Relaxed structures from a DFT study of In on Se's site in free-standing monolayer 2H-WSe2

They can include metastable forms and reference structures, such as a clean host or a free molecule. Learned potentials proposed many of the starting structures, and made any amorphous part.

A slab (InSe71W36, charge +2, net moment 1 μB), relaxed in r2SCAN+rVV10:
108
Lattice="19.7951 0 0 -9.8975 17.143 0 0 0 19" pbc="T T F"
Se 0.001 1.907 7.055
Se 3.29 1.926 7.218
Se 16.506 1.927 7.218
Se -1.662 4.741 7.214
Se 1.663 4.741 7.214
Se -8.276 16.191 7.221
Se 8.277 16.191 7.221
Se 6.593 1.913 7.272
Se 9.898 1.915 7.285
Se 13.203 1.913 7.272
Se 4.954 4.768 7.272
Se 8.251 4.764 7.291
Se 11.545 4.764 7.291
Se 14.843 4.768 7.272
Se -3.307 7.611 7.274
Se 0.001 7.619 7.259
Se 3.308 7.61 7.273
Se 6.6 7.619 7.29
Se 9.898 7.623 7.296
Se 13.197 7.619 7.29
Se -4.954 10.476 7.287
Se -1.65 10.473 7.275
Se 1.651 10.473 7.275
Se 4.955 10.476 7.287
Se 8.253 10.475 7.291
Se 11.543 10.475 7.291
Se -6.606 13.334 7.276
Se -3.305 13.331 7.275
Se 0.001 13.336 7.277
Se 3.306 13.331 7.275
Se 6.607 13.334 7.276
Se 9.898 13.333 7.27
Se -4.949 16.195 7.254
Se -1.648 16.194 7.277
Se 1.649 16.195 7.277
Se 4.951 16.195 7.254
W 0.001 0.133 8.824
W -1.542 2.797 8.815
W 1.544 2.797 8.815
W 3.263 0.018 8.886
W 6.586 0.007 8.934
W 9.898 0.008 8.945
W 13.21 0.007 8.934
W 16.534 0.019 8.886
W 4.926 2.863 8.928
W 14.87 2.863 8.928
W -3.284 5.689 8.927
W 0 5.669 8.884
W 3.285 5.689 8.927
W -1.653 8.557 8.934
W 1.654 8.557 8.934
W -3.297 11.427 8.946
W 0 11.427 8.941
W 3.298 11.427 8.946
W -4.959 14.301 8.934
W -1.657 14.286 8.941
W 1.658 14.286 8.941
W 4.96 14.301 8.934
W 8.264 14.306 8.929
W 11.532 14.306 8.929
W 8.237 2.855 8.952
W 11.56 2.855 8.952
W 6.596 5.712 8.954
W 9.898 5.718 8.961
W 13.2 5.712 8.954
W -4.945 8.567 8.953
W 4.946 8.567 8.952
W 8.244 8.571 8.962
W 11.552 8.571 8.962
W 6.607 11.435 8.953
W 9.898 11.443 8.955
W 13.19 11.435 8.953
Se 3.191 1.906 10.54
Se 16.605 1.906 10.54
Se -1.592 4.664 10.544
Se 1.593 4.664 10.544
Se -8.303 16.287 10.545
Se 8.305 16.287 10.545
Se 6.566 1.904 10.606
Se 9.898 1.907 10.616
Se 13.23 1.904 10.606
Se 4.929 4.753 10.606
Se 8.244 4.757 10.623
Se 11.553 4.757 10.623
Se 14.867 4.753 10.607
Se -3.285 7.592 10.605
Se 0.001 7.573 10.577
Se 3.286 7.592 10.605
Se 6.589 7.615 10.625
Se 9.898 7.622 10.629
Se 13.207 7.615 10.625
Se -4.947 10.48 10.616
Se -1.645 10.463 10.606
Se 1.646 10.463 10.606
Se 4.948 10.48 10.615
Se 8.25 10.484 10.624
Se 11.546 10.484 10.624
Se -3.311 13.341 10.606
Se 0.001 13.336 10.605
Se 3.312 13.341 10.606
Se -6.61 13.361 10.604
Se 6.611 13.361 10.604
Se 9.898 13.361 10.611
Se -4.987 16.217 10.582
Se -1.659 16.195 10.603
Se 1.66 16.195 10.604
Se 4.989 16.217 10.582
In 0.002 1.918 11.945

A slab (InSe71W36, charge +1), relaxed in r2SCAN+rVV10:
108
Lattice="19.7951 0 0 -9.8975 17.143 0 0 0 19" pbc="T T F"
Se 0.001 1.903 7.112
Se 3.292 1.926 7.273
Se 6.596 1.913 7.332
Se 9.897 1.91 7.344
Se 13.199 1.913 7.331
Se 16.505 1.928 7.271
Se -1.667 4.743 7.271
Se 1.663 4.74 7.273
Se 4.955 4.764 7.328
Se 8.25 4.764 7.349
Se 11.544 4.764 7.348
Se 14.839 4.766 7.327
Se -3.306 7.613 7.33
Se 0 7.618 7.312
Se 3.304 7.611 7.331
Se 6.601 7.618 7.348
Se 13.193 7.62 7.348
Se -4.954 10.473 7.344
Se -1.652 10.474 7.333
Se 1.653 10.473 7.333
Se 4.954 10.472 7.343
Se 8.249 10.473 7.348
Se 11.545 10.473 7.349
Se -6.607 13.331 7.332
Se -3.302 13.331 7.334
Se 0 13.333 7.334
Se 3.303 13.331 7.333
Se 6.607 13.332 7.331
Se 9.898 13.326 7.328
Se -8.271 16.186 7.273
Se -4.948 16.19 7.314
Se -1.649 16.194 7.334
Se 1.649 16.194 7.333
Se 4.949 16.19 7.312
Se 8.274 16.188 7.272
Se 9.897 7.619 7.354
W 3.263 0.02 8.94
W 16.533 0.022 8.937
W 0.001 0.121 8.87
W -1.545 2.796 8.869
W 1.545 2.793 8.871
W -0.002 5.67 8.938
W 6.587 0.005 8.991
W 9.898 0.002 9.002
W 13.209 0.005 8.989
W 4.923 2.86 8.983
W 8.241 2.857 9.009
W 11.554 2.857 9.008
W 14.872 2.861 8.981
W 3.288 5.688 8.982
W 6.593 5.711 9.01
W 9.897 5.714 9.019
W 13.201 5.712 9.01
W 16.504 5.691 8.981
W -4.946 8.565 9.008
W -1.648 8.557 8.989
W 1.648 8.556 8.989
W 4.945 8.564 9.009
W 8.247 8.571 9.018
W 11.547 8.572 9.019
W -6.602 11.434 9.009
W -3.301 11.427 9.002
W 0.001 11.423 8.997
W 3.302 11.427 9.002
W 6.602 11.435 9.009
W 9.897 11.434 9.01
W -4.96 14.293 8.991
W -1.653 14.287 8.998
W 1.654 14.287 8.997
W 4.96 14.294 8.989
W 8.264 14.307 8.982
W 11.531 14.306 8.983
Se 3.192 1.904 10.596
Se 16.605 1.905 10.595
Se -1.597 4.668 10.595
Se 1.593 4.666 10.595
Se 0 7.571 10.633
Se -4.988 16.213 10.635
Se 4.99 16.214 10.633
Se -8.302 16.284 10.597
Se 8.303 16.286 10.594
Se 6.568 1.904 10.659
Se 9.898 1.903 10.672
Se 13.228 1.904 10.657
Se 4.929 4.75 10.661
Se 8.241 4.757 10.679
Se 11.553 4.757 10.679
Se 14.865 4.75 10.66
Se -3.283 7.593 10.658
Se 3.282 7.591 10.658
Se 6.59 7.615 10.679
Se 9.897 7.619 10.686
Se 13.204 7.616 10.679
Se -4.947 10.476 10.672
Se -1.647 10.463 10.66
Se 1.648 10.463 10.66
Se 4.947 10.476 10.671
Se 8.247 10.484 10.679
Se 11.547 10.484 10.679
Se -3.308 13.34 10.661
Se 0.001 13.332 10.661
Se 3.309 13.341 10.66
Se -6.613 13.36 10.659
Se 6.613 13.361 10.658
Se 9.897 13.356 10.661
Se -1.66 16.194 10.661
Se 1.662 16.194 10.66
In 0.021 1.906 11.888

A slab (InSe71W36, charge +1, net moment 2 μB), relaxed in r2SCAN+rVV10:
108
Lattice="19.7951 0 0 -9.8975 17.143 0 0 0 19" pbc="T T F"
Se -0.021 1.922 7.198
Se 3.308 1.914 7.323
Se 16.467 1.905 7.3
Se -1.662 4.777 7.307
Se -8.262 16.189 7.335
Se 6.6 1.906 7.379
Se 9.892 1.907 7.387
Se 13.188 1.908 7.372
Se 1.655 4.723 7.352
Se 4.946 4.763 7.384
Se 8.245 4.766 7.397
Se 11.537 4.764 7.39
Se 14.829 4.771 7.363
Se -3.306 7.621 7.375
Se 0.002 7.613 7.371
Se 3.304 7.606 7.391
Se 6.597 7.617 7.406
Se 9.889 7.625 7.404
Se 13.19 7.627 7.391
Se -4.956 10.479 7.391
Se -1.645 10.472 7.385
Se 1.657 10.466 7.393
Se 4.954 10.474 7.406
Se 8.25 10.481 7.408
Se 11.541 10.479 7.4
Se -6.603 13.335 7.382
Se -3.295 13.324 7.382
Se 0.005 13.328 7.387
Se 3.309 13.328 7.392
Se 6.612 13.337 7.392
Se 9.895 13.34 7.389
Se -4.936 16.182 7.355
Se -1.64 16.188 7.38
Se 1.652 16.184 7.382
Se 4.951 16.187 7.369
Se 8.287 16.21 7.358
W 1.585 2.722 8.946
W -1.633 2.826 8.902
W 3.292 0.009 8.996
W 9.904 0 9.049
W 13.203 0.004 9.039
W 16.517 0.028 9.001
W 0.068 0.148 8.958
W 4.933 2.85 9.036
W 14.859 2.861 9.016
W -0.01 5.677 9.003
W 3.286 5.687 9.041
W 13.192 5.716 9.049
W 16.497 5.696 9.017
W -1.65 8.558 9.041
W -8.252 14.307 9.042
W -4.947 14.291 9.039
W -1.649 14.284 9.048
W 8.263 14.313 9.045
W -3.302 17.138 9.037
W 8.24 2.856 9.055
W 11.547 2.854 9.051
W 6.591 5.704 9.065
W 9.896 5.716 9.065
W -4.946 8.571 9.053
W 1.647 8.55 9.051
W 4.944 8.563 9.069
W 8.243 8.576 9.074
W 11.545 8.573 9.066
W -6.603 11.438 9.059
W -3.297 11.421 9.052
W 0.005 11.422 9.054
W 3.299 11.427 9.063
W 6.603 11.438 9.07
W 9.901 11.443 9.068
W 1.656 14.282 9.053
W 4.962 14.296 9.051
Se 1.595 4.634 10.646
Se -1.625 4.678 10.647
Se 3.232 1.878 10.675
Se 6.578 1.895 10.708
Se 9.896 1.902 10.718
Se 13.221 1.909 10.701
Se 16.567 1.917 10.655
Se 4.926 4.743 10.716
Se 8.244 4.755 10.728
Se 11.552 4.756 10.722
Se 14.856 4.753 10.695
Se -3.291 7.59 10.703
Se -0.006 7.572 10.694
Se 3.282 7.586 10.722
Se 6.591 7.61 10.735
Se 9.896 7.62 10.734
Se 13.204 7.616 10.723
Se -4.948 10.477 10.721
Se -1.646 10.461 10.714
Se 1.647 10.458 10.721
Se 4.947 10.477 10.732
Se 8.252 10.488 10.737
Se 11.55 10.484 10.731
Se -3.302 13.333 10.711
Se 0.001 13.332 10.717
Se 3.311 13.342 10.721
Se -6.602 13.359 10.713
Se 6.615 13.365 10.723
Se 9.901 13.366 10.721
Se -4.967 16.202 10.689
Se -1.651 16.192 10.71
Se 1.662 16.192 10.713
Se 4.981 16.217 10.693
Se -8.262 16.274 10.673
Se 8.32 16.306 10.651
In -0.051 1.944 11.802

A slab (InSe71W36, net moment 1 μB), relaxed in r2SCAN+rVV10:
108
Lattice="19.7951 0 0 -9.8975 17.143 0 0 0 19" pbc="T T F"
Se 0.025 1.901 7.227
Se 1.669 4.784 7.333
Se 8.245 16.169 7.34
Se 3.307 1.916 7.351
Se 6.603 1.91 7.413
Se 9.902 1.909 7.431
Se 13.204 1.911 7.42
Se 16.515 1.92 7.372
Se -1.65 4.724 7.384
Se 4.964 4.769 7.399
Se 8.259 4.764 7.431
Se 11.556 4.762 7.44
Se 14.852 4.76 7.426
Se -3.3 7.606 7.427
Se -0.004 7.624 7.397
Se 3.308 7.628 7.404
Se 6.608 7.623 7.425
Se 9.907 7.618 7.442
Se 13.202 7.615 7.445
Se -4.952 10.471 7.44
Se -1.658 10.476 7.426
Se 1.646 10.479 7.414
Se 4.952 10.476 7.419
Se 8.253 10.472 7.429
Se 11.551 10.472 7.44
Se -6.607 13.333 7.423
Se -3.307 13.333 7.428
Se -0.008 13.334 7.423
Se 3.292 13.33 7.412
Se 6.598 13.325 7.407
Se 9.9 13.325 7.41
Se -8.272 16.195 7.371
Se -4.956 16.192 7.406
Se -1.654 16.193 7.423
Se 1.642 16.193 7.419
Se 4.935 16.185 7.39
W 1.585 2.871 8.944
W 3.266 0.027 9.033
W 19.717 0.091 8.958
W -1.529 2.748 8.987
W 0.018 5.687 9.028
W 3.296 5.706 9.049
W 6.619 17.141 9.024
W 6.584 0.006 9.078
W 9.894 0.001 9.09
W 13.203 0 9.074
W 4.932 2.866 9.053
W 8.245 2.857 9.092
W 11.558 2.854 9.098
W 14.877 2.85 9.075
W -3.28 5.685 9.078
W 6.599 5.716 9.085
W 9.904 5.712 9.105
W 13.21 5.706 9.105
W -4.939 8.562 9.105
W -1.646 8.56 9.081
W 1.649 8.565 9.069
W 4.949 8.571 9.083
W 8.251 8.572 9.099
W 11.553 8.57 9.109
W -6.601 11.436 9.101
W -3.302 11.429 9.097
W -0.002 11.426 9.085
W 3.298 11.428 9.08
W 6.599 11.431 9.085
W 9.896 11.433 9.093
W -4.962 14.297 9.083
W -1.657 14.289 9.089
W 1.648 14.286 9.082
W 4.95 14.287 9.067
W 8.251 14.3 9.058
W 11.528 14.305 9.065
Se 3.201 1.931 10.674
Se 6.567 1.91 10.739
Se 13.229 1.896 10.746
Se 16.597 1.877 10.695
Se -1.578 4.656 10.684
Se 1.623 4.707 10.69
Se 4.932 4.757 10.73
Se 0.007 7.581 10.721
Se 3.29 7.6 10.731
Se 1.649 10.465 10.742
Se 4.946 10.477 10.748
Se -0.002 13.334 10.749
Se 3.305 13.337 10.74
Se -6.62 13.366 10.749
Se 6.606 13.353 10.734
Se 9.891 13.358 10.739
Se -4.993 16.219 10.726
Se -1.665 16.197 10.75
Se 1.657 16.192 10.746
Se 4.975 16.201 10.717
Se -8.33 16.289 10.671
Se 8.264 16.253 10.699
Se 9.897 1.903 10.757
Se 14.877 4.741 10.754
Se 8.241 4.759 10.759
Se 11.557 4.754 10.768
Se -3.275 7.589 10.753
Se 6.592 7.617 10.755
Se 9.898 7.618 10.77
Se 13.208 7.612 10.771
Se -4.948 10.477 10.765
Se -1.646 10.466 10.752
Se 8.245 10.484 10.759
Se 11.545 10.485 10.766
Se -3.312 13.344 10.754
In 0.049 1.901 11.773

A slab (InSe71W36, net moment 1 μB), relaxed in HSE06:
108
Lattice="19.7233 0 0 -9.8616 17.0809 0 0 0 19" pbc="T T F"
Se 0.024 1.895 7.207
Se 3.294 1.909 7.317
Se 16.457 1.914 7.337
Se 1.662 4.766 7.3
Se -8.244 16.138 7.338
Se 8.217 16.112 7.307
Se 6.576 1.904 7.372
Se 9.866 1.903 7.386
Se 13.158 1.905 7.378
Se -1.644 4.705 7.35
Se 8.227 4.747 7.386
Se 11.514 4.745 7.393
Se 14.8 4.742 7.384
Se 4.943 4.751 7.361
Se -3.288 7.576 7.385
Se -0.004 7.595 7.359
Se 3.295 7.598 7.365
Se 6.583 7.595 7.381
Se 9.87 7.591 7.394
Se 13.154 7.587 7.398
Se -4.935 10.433 7.394
Se -1.651 10.437 7.381
Se 1.64 10.44 7.372
Se 4.934 10.438 7.377
Se 8.222 10.436 7.385
Se 11.508 10.435 7.394
Se -6.585 13.287 7.381
Se -3.296 13.285 7.383
Se -0.008 13.286 7.377
Se 3.281 13.282 7.369
Se 6.576 13.278 7.368
Se 9.863 13.279 7.372
Se -4.941 16.135 7.367
Se -1.65 16.135 7.379
Se 1.637 16.135 7.374
Se 4.918 16.127 7.351
W 19.645 0.085 8.927
W 1.585 2.863 8.911
W 3.255 0.026 8.996
W 6.56 0.006 9.033
W 9.858 0.001 9.041
W 13.154 0 9.028
W -1.531 2.743 8.954
W 8.215 2.847 9.044
W 11.516 2.844 9.048
W 14.823 2.841 9.033
W 4.915 2.856 9.014
W -3.27 5.665 9.036
W 0.016 5.667 8.991
W 3.284 5.686 9.011
W 6.575 5.695 9.039
W -1.641 8.53 9.036
W 1.643 8.535 9.025
W 4.931 8.54 9.037
W 8.221 8.541 9.05
W -3.291 11.388 9.047
W -0.003 11.385 9.037
W 3.286 11.386 9.034
W 6.575 11.39 9.039
W 9.86 11.391 9.046
W -4.944 14.244 9.037
W -1.651 14.237 9.04
W 1.641 14.235 9.034
W 4.932 14.235 9.022
W 8.221 14.248 9.019
W 11.485 14.252 9.025
W 6.592 17.079 8.985
W 9.867 5.692 9.054
W 13.161 5.686 9.055
W -4.922 8.532 9.055
W 11.51 8.539 9.058
W -6.578 11.395 9.052
Se 3.197 1.923 10.636
Se -1.576 4.647 10.645
Se -8.296 16.223 10.633
Se 6.547 1.903 10.691
Se 9.862 1.896 10.705
Se 13.177 1.89 10.697
Se 16.53 1.869 10.655
Se 1.618 4.696 10.651
Se 4.917 4.741 10.684
Se 8.213 4.743 10.707
Se 11.514 4.737 10.714
Se 14.818 4.726 10.707
Se -3.266 7.565 10.703
Se 0.006 7.558 10.675
Se 3.28 7.575 10.685
Se 6.57 7.591 10.704
Se 9.862 7.591 10.716
Se 13.158 7.586 10.717
Se -4.93 10.439 10.712
Se -1.641 10.43 10.7
Se 1.642 10.43 10.693
Se 4.928 10.44 10.698
Se 8.215 10.444 10.707
Se 11.504 10.446 10.713
Se -6.594 13.313 10.7
Se -3.298 13.295 10.702
Se -0.002 13.286 10.697
Se 3.291 13.289 10.691
Se 6.579 13.302 10.687
Se 9.855 13.305 10.694
Se -1.657 16.138 10.698
Se 1.649 16.133 10.694
Se 4.952 16.14 10.671
Se -4.97 16.158 10.679
Se 8.228 16.191 10.66
In 0.047 1.889 11.793

A slab (InSe71W36, charge -1, net moment 2 μB), relaxed in r2SCAN+rVV10:
108
Lattice="19.7951 0 0 -9.8975 17.143 0 0 0 19" pbc="T T F"
Se 0.001 1.904 7.348
Se 3.305 1.906 7.426
Se 16.492 1.907 7.425
Se -1.654 4.765 7.425
Se 1.654 4.764 7.426
Se -8.246 16.185 7.427
Se 8.249 16.185 7.425
Se 6.6 1.905 7.474
Se 9.898 1.905 7.485
Se 13.196 1.905 7.472
Se 4.951 4.762 7.47
Se 8.249 4.761 7.487
Se 11.547 4.761 7.486
Se 14.844 4.763 7.468
Se -3.3 7.619 7.472
Se 0.001 7.621 7.463
Se 3.301 7.619 7.473
Se 6.599 7.619 7.487
Se 9.898 7.619 7.491
Se 13.197 7.62 7.486
Se -4.949 10.476 7.485
Se -1.649 10.478 7.478
Se 1.651 10.478 7.478
Se 4.95 10.475 7.485
Se 8.248 10.476 7.486
Se 11.548 10.476 7.487
Se -6.598 13.332 7.474
Se -3.297 13.332 7.479
Se 0.001 13.333 7.481
Se 3.298 13.332 7.478
Se 6.6 13.332 7.473
Se 9.899 13.331 7.469
Se -4.946 16.189 7.465
Se -1.647 16.19 7.479
Se 1.648 16.19 7.478
Se 4.947 16.188 7.463
W 0 0.057 9.045
W -1.599 2.828 9.044
W 1.601 2.827 9.045
W 3.283 0.011 9.103
W 6.595 -0.001 9.136
W 13.202 -0.001 9.135
W 16.515 0.009 9.101
W 4.933 2.854 9.122
W 8.244 2.854 9.148
W 11.552 2.854 9.147
W 14.862 2.854 9.12
W -3.289 5.702 9.12
W -0.001 5.693 9.101
W 3.289 5.701 9.122
W 6.593 5.711 9.146
W 13.202 5.711 9.145
W -4.944 8.569 9.147
W -1.647 8.567 9.134
W 1.648 8.567 9.135
W 4.944 8.568 9.147
W -6.598 11.434 9.147
W -3.297 11.429 9.146
W 0.001 11.427 9.144
W 3.299 11.429 9.145
W 6.599 11.434 9.147
W 9.898 11.434 9.146
W -8.252 14.3 9.122
W -4.95 14.289 9.136
W -1.65 14.286 9.144
W 1.651 14.286 9.144
W 4.951 14.289 9.135
W 8.255 14.301 9.122
W 0.001 17.141 9.146
W 9.898 5.712 9.153
W 8.247 8.572 9.153
W 11.549 8.572 9.153
Se 3.225 1.907 10.762
Se 6.574 1.903 10.8
Se 9.898 1.902 10.811
Se 13.222 1.903 10.799
Se 16.571 1.906 10.76
Se -1.614 4.696 10.761
Se 1.613 4.696 10.76
Se 14.867 4.75 10.793
Se 4.929 4.75 10.795
Se 8.242 4.758 10.813
Se 11.554 4.757 10.812
Se -3.285 7.598 10.798
Se 0 7.589 10.784
Se 3.286 7.598 10.799
Se 6.592 7.615 10.813
Se 9.898 7.619 10.817
Se 13.204 7.615 10.812
Se -4.946 10.476 10.81
Se -1.647 10.468 10.806
Se 1.649 10.468 10.806
Se 4.948 10.477 10.81
Se 8.248 10.484 10.813
Se 11.548 10.484 10.813
Se -3.304 13.337 10.807
Se 0.001 13.333 10.808
Se 3.306 13.338 10.806
Se -6.609 13.354 10.8
Se 6.61 13.355 10.799
Se 9.898 13.356 10.794
Se -4.973 16.204 10.786
Se -1.656 16.193 10.807
Se 1.658 16.193 10.806
Se 4.975 16.205 10.784
Se -8.286 16.254 10.761
Se 8.287 16.254 10.761
In 0.001 1.904 11.652

A slab (InSe71W36, charge -1), relaxed in r2SCAN+rVV10:
108
Lattice="19.7951 0 0 -9.8975 17.143 0 0 0 19" pbc="T T F"
Se -0.002 1.867 7.31
Se -1.657 4.777 7.419
Se 1.655 4.774 7.423
Se 0 7.654 7.444
Se 9.898 13.302 7.447
Se -8.237 16.152 7.403
Se 8.24 16.154 7.405
Se 3.237 1.925 7.472
Se 6.578 1.909 7.488
Se 9.897 1.91 7.501
Se 13.216 1.91 7.487
Se 16.556 1.925 7.47
Se 4.938 4.753 7.485
Se 8.242 4.754 7.504
Se 11.551 4.754 7.503
Se 14.855 4.754 7.483
Se -3.302 7.622 7.471
Se 3.301 7.62 7.474
Se 6.594 7.606 7.493
Se 9.896 7.603 7.498
Se 13.199 7.607 7.49
Se -4.948 10.471 7.478
Se -1.651 10.492 7.47
Se 1.653 10.492 7.471
Se 4.948 10.471 7.481
Se 8.244 10.457 7.482
Se 11.55 10.457 7.48
Se -6.593 13.318 7.461
Se -3.298 13.34 7.473
Se 0.001 13.347 7.478
Se 3.3 13.34 7.475
Se 6.594 13.318 7.463
Se -4.952 16.196 7.458
Se -1.651 16.201 7.487
Se 1.653 16.202 7.487
Se 4.955 16.197 7.46
W 0.004 0.004 9.005
W 6.58 0.001 9.143
W 13.216 0.002 9.144
W -1.448 2.915 9.061
W 1.442 2.91 9.064
W 4.91 2.855 9.137
W 14.884 2.856 9.135
W -3.277 5.709 9.129
W -0.002 5.736 9.091
W 3.275 5.707 9.132
W -4.943 8.569 9.146
W -1.647 8.582 9.127
W 1.647 8.582 9.128
W 4.942 8.568 9.148
W -6.597 11.425 9.139
W -3.3 11.435 9.139
W 0.001 11.439 9.137
W 3.302 11.435 9.141
W 6.598 11.425 9.141
W 9.898 11.415 9.136
W -4.955 14.293 9.128
W -1.652 14.292 9.143
W 1.654 14.292 9.144
W 4.957 14.293 9.13
W 8.259 14.277 9.103
W 11.538 14.276 9.102
W -6.642 17.115 9.097
W 6.644 17.119 9.099
W 9.898 0.002 9.156
W 8.233 2.848 9.163
W 11.562 2.849 9.163
W 6.582 5.706 9.159
W 9.897 5.704 9.166
W 13.212 5.707 9.157
W 8.244 8.561 9.156
W 11.55 8.561 9.155
Se 3.14 1.913 10.726
Se 16.654 1.918 10.726
Se 8.307 16.222 10.75
Se 6.552 1.899 10.814
Se 9.898 1.902 10.823
Se 13.242 1.9 10.813
Se 1.576 4.747 10.789
Se 4.909 4.746 10.809
Se 14.884 4.749 10.807
Se -1.581 4.75 10.789
Se 8.235 4.753 10.825
Se 11.56 4.754 10.825
Se -3.281 7.612 10.797
Se -0.001 7.622 10.781
Se 3.279 7.611 10.799
Se 6.585 7.613 10.819
Se 9.898 7.614 10.823
Se 13.209 7.614 10.817
Se -4.946 10.479 10.806
Se -1.649 10.481 10.798
Se 1.649 10.481 10.799
Se 4.947 10.479 10.808
Se 8.247 10.476 10.809
Se 11.549 10.476 10.808
Se -6.612 13.347 10.788
Se -3.311 13.343 10.801
Se 0.001 13.34 10.806
Se 3.312 13.344 10.802
Se 6.614 13.348 10.79
Se 9.899 13.335 10.78
Se -8.302 16.219 10.75
Se -4.99 16.202 10.788
Se -1.663 16.194 10.81
Se 1.664 16.195 10.811
Se 4.992 16.204 10.788
In -0.002 1.78 11.69

A slab (InSe71W36, charge -1), relaxed in HSE06:
108
Lattice="19.7233 0 0 -9.8616 17.0809 0 0 0 19" pbc="T T F"
Se -0.001 1.862 7.298
Se -1.651 4.76 7.396
Se 1.65 4.758 7.398
Se -3.29 7.593 7.449
Se 0 7.629 7.418
Se 3.29 7.593 7.45
Se -1.646 10.456 7.445
Se 1.647 10.456 7.446
Se -6.57 13.27 7.44
Se 6.57 13.27 7.441
Se 9.862 13.253 7.427
Se -8.208 16.093 7.385
Se -4.936 16.138 7.437
Se 4.937 16.139 7.438
Se 8.21 16.094 7.386
Se 3.223 1.919 7.453
Se 6.553 1.904 7.466
Se 9.861 1.904 7.479
Se 13.169 1.904 7.466
Se 16.498 1.919 7.452
Se 4.921 4.737 7.463
Se 8.213 4.737 7.481
Se 11.51 4.737 7.481
Se 14.802 4.737 7.462
Se 6.571 7.579 7.469
Se 9.862 7.575 7.475
Se 13.152 7.579 7.468
Se -4.93 10.433 7.455
Se 4.93 10.433 7.456
Se 8.215 10.418 7.458
Se 11.509 10.418 7.458
Se -3.287 13.293 7.451
Se 0 13.301 7.454
Se 3.288 13.293 7.451
Se -1.647 16.145 7.464
Se 1.647 16.145 7.465
W 0.003 0.001 8.985
W -1.448 2.909 9.037
W 1.444 2.907 9.039
W 6.555 0.003 9.118
W 9.862 0.004 9.129
W 13.168 0.003 9.118
W 4.892 2.847 9.112
W 8.203 2.839 9.137
W 11.52 2.84 9.137
W 14.83 2.848 9.112
W -3.264 5.688 9.104
W -0.001 5.719 9.062
W 3.264 5.687 9.105
W 6.558 5.686 9.133
W 9.862 5.684 9.14
W 13.165 5.686 9.132
W -4.925 8.538 9.12
W 4.925 8.538 9.12
W 8.214 8.529 9.129
W 11.509 8.529 9.129
W -1.641 8.553 9.098
W 1.641 8.553 9.099
W -6.573 11.382 9.114
W -3.289 11.394 9.112
W 0 11.399 9.108
W 3.289 11.395 9.112
W 6.574 11.383 9.114
W 9.862 11.372 9.11
W -4.938 14.241 9.103
W -1.647 14.241 9.117
W 1.647 14.241 9.117
W 4.938 14.241 9.104
W 8.229 14.222 9.079
W 11.496 14.222 9.079
W -6.618 17.054 9.074
W 6.618 17.056 9.075
Se 3.131 1.908 10.698
Se 16.591 1.91 10.698
Se 0 7.597 10.749
Se -8.27 16.156 10.725
Se 8.273 16.158 10.724
Se 6.529 1.894 10.785
Se 9.862 1.896 10.794
Se 13.194 1.894 10.785
Se -1.571 4.738 10.76
Se 1.569 4.738 10.76
Se 4.893 4.732 10.78
Se 8.205 4.737 10.796
Se 11.518 4.737 10.796
Se 14.83 4.733 10.779
Se -3.268 7.585 10.767
Se 3.268 7.585 10.768
Se 6.562 7.587 10.789
Se 9.862 7.586 10.793
Se 13.162 7.587 10.788
Se -4.927 10.441 10.776
Se -1.643 10.444 10.767
Se 1.643 10.444 10.767
Se 4.928 10.441 10.776
Se 8.216 10.437 10.779
Se 11.507 10.437 10.779
Se -6.588 13.297 10.76
Se -3.299 13.295 10.771
Se 0 13.292 10.775
Se 3.299 13.295 10.771
Se 6.589 13.297 10.76
Se 9.862 13.284 10.752
Se -4.972 16.143 10.759
Se -1.657 16.137 10.78
Se 1.657 16.137 10.781
Se 4.973 16.144 10.759
In -0.002 1.775 11.702
